Relaxed surfaces of NiSnF4 (C2/c)

Miller indices refer to the conventional cell with roughly a = 12.4 Å, b = 5.0 Å, c = 5.5 Å, beta = 104.0°. A slab's termination, or an adsorbate's site, needn't be the most stable one. Unless it was free, the lattice is the bulk crystal's, which may come from another functional.

A (100) slab (16 F, 4 Ni and 4 Sn atoms), relaxed in r2SCAN+U with the first 6 atoms held:
24
Lattice="4.971 0 0 0 5.3986 0 0 0 25.9197" pbc="T T F"
F 2.891 2.164 11.87
F 2.08 4.863 11.87
Sn 3.786 0.262 12.96
Sn 1.185 2.962 12.96
F 2.08 1.06 14.05
F 2.891 3.759 14.05
Sn 1.529 2.102 7.707
F 0.566 0.303 8.213
F 4.655 2.831 8.325
F 2.69 1.052 9.334
F 2.13 3.551 9.367
Ni 1.203 5.23 10.028
Ni 3.781 2.579 10.074
F 0.31 1.462 10.776
F 4.665 4.185 10.804
F 4.66 1.762 15.146
F 0.307 4.438 15.118
Ni 1.191 0.645 15.847
Ni 3.768 3.393 15.892
F 2.281 2.173 16.586
F 2.842 5.073 16.553
F 0.317 0.395 17.596
F 4.404 2.922 17.707
Sn 3.442 1.123 18.213

A (100) slab (16 F, 4 Ni and 4 Sn atoms), relaxed in r2SCAN+U with the first 10 atoms held:
24
Lattice="4.971 0 0 0 5.3986 0 0 0 24.8078" pbc="T T F"
Sn 3.786 0.262 10.758
Sn 1.185 2.962 10.758
F 2.08 1.06 11.848
F 2.891 3.759 11.848
F 4.67 1.747 12.96
F 0.301 4.447 12.96
Ni 1.243 0.665 13.668
Ni 3.728 3.365 13.668
F 2.185 2.283 14.376
F 2.786 4.982 14.376
F 2.736 0.943 7.194
F 2.235 3.642 7.194
Ni 3.655 2.508 7.852
Ni 1.316 5.208 7.852
F 0.226 1.365 8.447
F 4.745 4.064 8.447
F 2.903 2.16 9.707
F 2.068 4.859 9.707
F 0.394 0.238 15.451
F 4.577 2.937 15.451
Sn 3.746 0.877 16.606
Sn 1.223 3.577 16.608
F 0.381 1.86 17.632
F 4.587 4.559 17.632
